Relaxed structures from a DFT study of interstitial H in amorphous In-Ga-Zn oxide (In:Ga:Zn = 2:2:1)

They can include metastable forms and reference structures, such as a clean host or a free molecule. Learned potentials proposed many of the starting structures, and made any amorphous part.

A periodic cell (Ga28HIn28O98Zn14, charge -1), relaxed in r2SCAN:
169
Lattice="13.0333 0 0 0 13.0333 0 0 0 13.0333" pbc="T T T"
O 0.497 0.364 0.022
Zn 0.733 2.317 0.033
O 11.145 2.586 0.179
O 1.772 6.495 0.196
Ga 4.35 0.227 0.346
O 10.445 5.621 0.313
O 8.146 11.273 0.329
In 11.702 12.338 0.389
O 2.166 3.567 0.623
O 5.51 9.567 0.613
In 6.711 2.437 0.663
Zn 3.537 10.207 0.933
O 6.139 0.362 0.994
Zn 12.952 9.392 1.214
In 8.56 5.791 1.331
O 3.181 1.19 1.435
Ga 3.237 6.539 1.36
Ga 6.888 10.524 1.404
O 12.015 7.622 1.559
O 0.007 11.266 1.717
Ga 3.37 3.124 1.923
O 7.577 3.907 1.901
O 4.09 5.019 1.916
In 1.385 0.163 1.998
O 10.738 0.372 1.952
Ga 11.396 2.144 1.956
O 3.645 8.229 2.021
O 0.198 2.029 2.173
O 6.65 6.261 2.237
O 7.729 9.068 2.244
In 5.755 8.109 2.344
O 5.235 2.761 2.357
O 2.776 11.356 2.406
Ga 5.808 4.654 2.619
O 12.609 4.842 2.705
O 5.671 11.168 2.667
Ga 0.167 6.618 2.755
O 1.977 6.324 2.927
O 0.971 9.026 2.901
O 10.309 3.195 2.981
O 9.708 6.235 2.999
In 6.548 13.023 3.058
Zn 10.751 7.852 3.243
O 8.211 1.16 3.265
O 8.277 11.609 3.275
Ga 9.57 12.917 3.287
Zn 8.428 3.028 3.433
Ga 10.912 4.89 3.382
Ga 1.183 10.78 3.35
O 2.706 3.179 3.696
Zn 2.514 8.192 3.715
Zn 0.554 3.365 3.814
O 10.271 9.576 3.832
Ga 8.462 9.826 3.778
O 0.836 12.521 3.962
In 4.098 11.383 4.11
O 4.91 0.321 4.308
O 12.315 7.256 4.279
Zn 4.493 2.348 4.352
O 5.216 4.545 4.434
In 2.937 5.16 4.578
O 10.608 12.589 4.78
Zn 12.493 0.318 4.94
O 2.382 10.387 4.91
O 12.485 2.236 4.96
O 7.983 3.835 5.126
In 5.702 8.02 5.082
O 10.884 4.932 5.237
O 3.338 7.193 5.175
Zn 11.107 10.625 5.178
O 7.572 9.375 5.321
O 0.845 4.822 5.367
H 6.411 10.539 5.411
O 5.594 11.05 5.651
Ga 6.484 4.712 5.786
In 12.383 6.239 6.036
O 6.737 6.508 6.045
O 5.158 2.166 6.148
Ga 9.476 4.216 6.104
O 12.714 10.176 6.266
In 5.725 0.168 6.441
O 3.134 4.549 6.625
Ga 1.502 10.588 6.572
O 7.777 0.616 6.687
Ga 11.994 2.412 6.703
In 9.784 12.977 6.834
O 9.895 10.868 6.868
O 11.825 0.538 6.977
O 5.127 8.381 7.086
O 10.225 2.854 7.159
Ga 1.375 4.607 7.22
In 2.976 7.559 7.211
O 4.078 12.182 7.232
O 10.114 8.237 7.269
In 8.324 9.389 7.278
O 8.843 5.179 7.516
O 1.064 6.583 7.456
O 1.317 12.16 7.517
O 5.959 4.527 7.587
O 2.618 9.56 7.639
In 4.141 3.086 7.652
O 0.078 3.321 7.801
In 11.447 9.757 7.921
In 4.723 10.266 7.882
O 11.536 5.983 7.957
In 6.132 6.726 8.107
O 2.597 1.796 8.216
Ga 9.727 6.68 8.201
Ga 2.781 13.024 8.201
O 6.852 10.505 8.273
Ga 7.697 1.147 8.519
Zn 12.745 12.728 8.495
O 5.937 0.698 8.735
O 7.958 7.653 8.697
O 4.087 6.619 8.752
O 9.332 0.435 8.874
In 9.676 3.856 9.021
O 1.807 4.564 9.109
O 7.82 2.872 9.233
Ga 6.415 4.016 9.34
O 11.659 11.33 9.342
In 12.9 6.692 9.414
O 12.26 8.648 9.443
In 1.096 2.637 9.629
O 4.791 3.26 9.621
O 0.294 0.777 9.928
Ga 2.953 5.784 9.862
O 9.73 5.832 9.932
O 3.444 12.546 9.919
O 4.819 9.871 10.061
Ga 7.057 10.44 10.109
Zn 10.067 12.216 10.117
O 6.447 5.652 10.227
Ga 5.185 0.076 10.296
O 1.759 7.148 10.334
O 8.938 10.637 10.282
O 10.444 3.025 10.717
O 1.305 11.009 10.841
In 8.355 7.084 10.871
In 12.528 10.086 10.916
Zn 3.192 10.619 10.876
O 6.492 12 10.984
O 7.179 8.886 11.252
In 1.682 12.97 11.325
O 2.24 1.953 11.356
O 3.227 4.909 11.431
O 12.293 6.228 11.426
In 4.007 2.954 11.504
O 0.333 3.761 11.706
O 10.462 0.034 11.832
O 5 1.133 11.834
In 5.144 8.627 11.804
Ga 9.965 1.763 12.009
In 11.369 4.404 11.975
Ga 1.699 7.917 12
Ga 5.934 5.548 12.129
O 9.894 8.036 12.104
In 9.255 9.962 12.216
O 3.069 9.103 12.271
Ga 1.663 4.833 12.425
O 0.074 8.647 12.413
Zn 7.499 12.838 12.423
O 8.186 1.609 12.478
O 5.653 3.79 12.525
O 11.247 10.528 12.549
O 7.63 6.096 12.555
O 4.767 6.81 12.731
O 3.434 11.855 12.685
Ga 11.423 7.203 12.794

A periodic cell (Ga28HIn28O98Zn14, charge -1), relaxed in HSE06:
169
Lattice="13.0333 0 0 0 13.0333 0 0 0 13.0333" pbc="T T T"
O 0.467 0.387 0.026
Zn 0.497 2.353 0.12
O 11.161 2.603 0.214
O 10.336 5.648 0.239
O 1.775 6.479 0.204
O 8.115 11.203 0.334
Ga 4.361 0.256 0.378
In 11.704 12.339 0.411
In 6.655 2.486 0.576
O 5.576 9.271 0.629
O 1.859 3.62 0.8
O 6.151 0.433 1.008
Zn 3.633 10.17 0.978
In 8.448 5.79 1.246
Zn 12.954 9.402 1.265
O 3.12 1.199 1.405
Ga 6.891 10.353 1.362
Ga 2.946 6.504 1.622
O 11.967 7.626 1.573
O 0.005 11.296 1.743
O 3.978 5.037 1.813
O 10.67 0.346 1.948
Ga 3.24 3.148 1.893
O 7.517 3.9 1.863
In 1.349 0.17 1.999
Ga 11.316 2.117 1.998
O 6.525 6.235 2.095
O 3.599 8.153 2.11
O 5.126 2.809 2.241
O 0.1 1.966 2.252
O 7.728 9.003 2.335
O 2.775 11.338 2.411
Ga 5.692 4.651 2.536
In 5.712 8.059 2.478
O 5.647 11.116 2.53
O 12.503 4.854 2.748
Ga 0.024 6.626 2.83
O 9.609 6.213 2.921
O 10.241 3.176 3.005
O 0.926 9.048 2.975
In 6.584 12.939 3
O 1.819 6.328 3.092
Zn 10.628 7.825 3.246
O 8.192 1.118 3.349
O 8.269 11.585 3.311
Ga 9.56 12.893 3.334
Zn 8.349 2.998 3.401
Ga 10.795 4.882 3.394
Ga 1.195 10.803 3.367
O 2.67 3.208 3.702
Zn 0.488 3.391 3.839
Ga 8.452 9.819 3.828
Zn 2.463 8.251 3.852
O 10.253 9.563 3.862
O 0.861 12.537 3.975
In 4.122 11.364 4.052
O 4.944 0.279 4.216
Zn 4.439 2.289 4.271
O 12.193 7.287 4.323
O 5.184 4.553 4.371
In 2.877 5.139 4.682
O 10.636 12.548 4.787
Zn 12.504 0.346 4.941
O 2.42 10.38 4.911
O 12.462 2.258 4.999
O 7.989 3.841 5.107
O 10.806 4.995 5.236
O 3.347 7.169 5.216
In 5.729 8.055 5.173
Zn 11.15 10.559 5.209
O 0.802 4.84 5.426
O 7.593 9.38 5.389
H 6.422 10.547 5.42
O 5.594 11.054 5.595
Ga 6.474 4.724 5.688
O 5.035 2.065 6.085
Ga 9.457 4.212 6.128
In 12.351 6.248 6.056
O 6.745 6.495 6.054
O 12.773 10.179 6.305
In 5.734 0.139 6.399
Ga 1.56 10.593 6.595
O 7.788 0.511 6.674
O 3.075 4.524 6.676
Ga 12.022 2.422 6.751
In 9.822 12.91 6.817
O 9.971 10.82 6.901
O 11.837 0.545 6.973
O 10.264 2.895 7.186
O 5.179 8.382 7.155
Ga 1.35 4.699 7.315
In 3.014 7.541 7.256
O 10.191 8.228 7.322
In 8.393 9.373 7.321
O 4.141 12.177 7.295
O 5.963 4.41 7.44
O 1.071 6.679 7.402
O 1.392 12.168 7.543
In 4.134 3.064 7.598
O 8.876 5.19 7.554
O 2.676 9.55 7.629
O 0.116 3.337 7.831
In 4.75 10.261 7.949
O 11.619 5.976 8.002
In 11.542 9.722 7.967
In 6.198 6.666 8.113
Ga 2.841 0.027 8.231
Ga 9.825 6.659 8.235
O 2.614 1.83 8.285
O 6.904 10.504 8.276
Ga 7.735 1.029 8.499
Zn 12.798 12.76 8.472
O 4.132 6.464 8.649
O 8.018 7.662 8.699
O 9.38 0.352 8.83
O 5.963 0.688 8.752
In 9.683 3.854 9.035
O 7.896 2.766 9.134
Ga 6.495 3.883 9.135
O 1.657 4.829 9.229
In 0.044 6.646 9.443
O 11.778 11.315 9.355
O 4.833 3.296 9.545
O 12.367 8.614 9.484
In 1.102 2.785 9.683
O 0.237 0.912 9.877
O 6.746 5.496 9.97
O 9.808 5.831 9.97
O 3.442 12.625 9.979
Ga 3.176 5.966 10.106
O 4.794 9.998 10.075
Ga 7.174 10.516 10.091
Zn 10.199 12.238 10.119
Ga 5.216 0.063 10.316
O 9.042 10.672 10.265
O 1.882 7.277 10.388
O 10.379 3.043 10.759
In 8.438 7.153 10.835
In 12.611 10.066 10.942
Zn 3.226 10.738 11.032
O 1.326 11.101 10.992
O 6.584 12.051 10.972
In 1.557 0.066 11.246
O 7.243 8.97 11.208
O 2.238 2.002 11.364
In 4.05 2.918 11.387
O 3.072 4.727 11.448
O 4.679 6.719 11.438
O 12.359 6.245 11.492
O 0.238 3.733 11.692
Ga 6.01 5.521 11.741
In 5.192 8.671 11.682
O 10.483 0.055 11.857
O 5.026 1.147 11.853
In 11.314 4.457 11.929
Ga 9.968 1.774 12.054
Ga 1.766 7.955 12.075
O 9.935 8.081 12.087
In 9.308 10.004 12.188
O 3.152 9.106 12.348
O 5.686 3.847 12.38
O 8.201 1.612 12.529
Ga 1.568 4.788 12.458
O 7.512 6.257 12.473
O 0.145 8.69 12.478
O 11.285 10.553 12.533
Zn 7.502 12.836 12.499
Ga 11.418 7.205 12.808
O 3.696 11.761 12.769

A periodic cell (Ga28In28O98Zn14), relaxed in r2SCAN:
168
Lattice="13.0333 0 0 0 13.0333 0 0 0 13.0333" pbc="T T T"
O 0.618 0.288 0.066
O 11.098 2.58 0.224
O 10.365 5.63 0.328
O 8.059 11.36 0.309
Ga 4.396 0.327 0.386
O 1.827 6.524 0.418
O 5.399 9.726 0.362
In 11.759 12.394 0.415
O 2.51 3.408 0.517
In 6.827 2.533 0.667
Zn 3.436 10.404 0.736
O 6.195 0.517 0.954
Zn 12.755 9.39 1.154
Ga 6.709 10.629 1.309
In 8.58 5.826 1.428
In 5.89 7.85 1.367
O 11.885 7.668 1.61
O 3.313 1.17 1.657
Ga 3.16 6.588 1.742
O 12.903 11.168 1.797
O 4.156 5.059 1.917
O 10.785 0.379 2
Ga 11.449 2.153 1.983
Ga 3.478 3.128 2.024
O 7.604 3.982 1.951
In 1.455 0.228 2.076
O 0.265 2.104 2.146
O 7.487 9.141 2.134
O 4.033 8.085 2.381
O 2.688 11.301 2.37
O 5.502 11.409 2.443
O 5.325 2.802 2.482
O 6.705 6.365 2.527
Ga 5.84 4.726 2.725
O 1.041 8.846 2.73
O 12.706 5.044 2.8
Ga 0.205 6.907 2.883
In 6.538 0.083 3.03
O 10.39 3.249 2.998
O 9.719 6.231 3.095
O 8.242 1.21 3.212
O 1.999 6.393 3.201
Ga 1.07 10.693 3.239
Zn 10.681 7.873 3.345
O 8.188 11.646 3.308
Ga 9.549 12.912 3.284
Ga 10.997 4.942 3.418
Zn 8.511 3.066 3.462
O 10.152 9.634 3.73
Ga 8.321 9.82 3.67
O 2.736 3.253 3.756
Zn 0.576 3.474 3.862
Zn 2.623 8.365 3.891
O 0.825 12.485 3.938
In 4.046 11.338 4.031
Zn 4.541 2.412 4.388
O 12.285 7.418 4.42
O 5.024 0.239 4.457
O 5.203 4.605 4.51
In 2.99 5.211 4.72
O 2.163 10.223 4.807
O 10.59 12.606 4.782
Zn 12.499 0.322 4.919
O 12.542 2.251 4.96
Zn 11.011 10.614 5.124
O 8.009 3.847 5.156
In 5.651 8.092 5.213
O 7.584 9.092 5.169
O 10.934 4.94 5.279
O 3.539 7.273 5.275
O 4.976 10.078 5.322
O 0.871 4.875 5.475
Ga 6.509 4.712 5.839
O 6.7 6.517 6.049
Ga 9.511 4.231 6.135
In 12.369 6.28 6.116
O 5.197 2.357 6.168
O 12.61 10.208 6.252
In 5.802 0.416 6.493
Ga 1.403 10.518 6.488
O 7.841 0.718 6.718
Ga 12.025 2.414 6.703
O 3.166 4.711 6.761
O 9.824 10.837 6.816
In 9.813 12.96 6.847
O 11.859 0.53 6.969
O 4.237 12.197 7.022
In 8.316 9.289 7.107
O 10.276 2.88 7.196
O 10.153 8.176 7.177
Ga 1.373 4.644 7.319
O 5.145 8.261 7.286
In 3.046 7.515 7.355
O 1.401 12.13 7.396
O 8.86 5.188 7.543
O 1.081 6.6 7.583
In 4.86 10.267 7.572
In 4.175 3.215 7.736
O 6.037 4.543 7.676
O 2.513 9.565 7.69
O 0.13 3.28 7.827
In 11.375 9.747 7.899
O 11.529 5.929 8.043
Ga 2.885 13.013 8.009
O 2.689 1.782 8.058
O 6.937 10.533 8.142
In 6.18 6.685 8.195
Ga 9.711 6.708 8.234
Zn 12.828 12.668 8.438
Ga 7.761 1.189 8.579
O 5.967 0.778 8.737
O 7.993 7.697 8.652
O 9.361 0.401 8.886
O 4.109 6.587 8.931
In 9.763 3.931 9.063
O 1.882 4.46 9.188
O 7.91 2.893 9.311
O 11.676 11.322 9.286
Ga 6.478 3.993 9.439
O 12.183 8.634 9.43
In 1.211 2.477 9.53
In 12.849 6.695 9.509
O 4.814 3.319 9.709
O 4.523 9.835 9.712
Zn 2.687 10.263 9.698
O 3.437 12.514 9.736
O 0.419 0.637 9.909
Ga 2.915 5.758 9.972
O 9.665 5.918 9.979
Ga 7.229 10.49 9.973
Zn 10.171 12.252 10.137
Ga 5.138 0.04 10.244
O 6.569 5.658 10.294
O 9.043 10.656 10.324
O 1.709 7.11 10.463
O 10.55 3.067 10.736
O 1.266 10.905 10.693
In 8.308 7.176 10.932
In 12.461 10.052 10.904
O 6.488 11.97 10.868
O 7.032 8.944 11.059
O 2.262 1.905 11.31
In 1.857 12.819 11.315
O 12.191 6.229 11.467
In 4.922 8.872 11.5
In 4 2.983 11.603
O 3.325 4.998 11.562
O 10.534 0.068 11.842
O 4.999 1.129 11.779
Ga 9.989 1.788 11.985
O 0.42 3.86 12.021
In 11.44 4.381 12.113
Ga 5.92 5.62 12.104
Ga 1.661 7.899 12.138
O 9.821 8.118 12.179
O 2.968 9.12 12.347
In 9.266 10.07 12.3
Zn 7.423 12.905 12.331
O 8.197 1.65 12.39
O 13.019 8.594 12.406
O 5.732 3.854 12.53
Ga 1.814 4.861 12.644
O 4.899 7.043 12.637
O 11.275 10.575 12.577
O 3.386 12.059 12.694
O 7.493 6.408 12.775
Ga 11.337 7.21 12.834
Zn 0.903 2.244 13.008
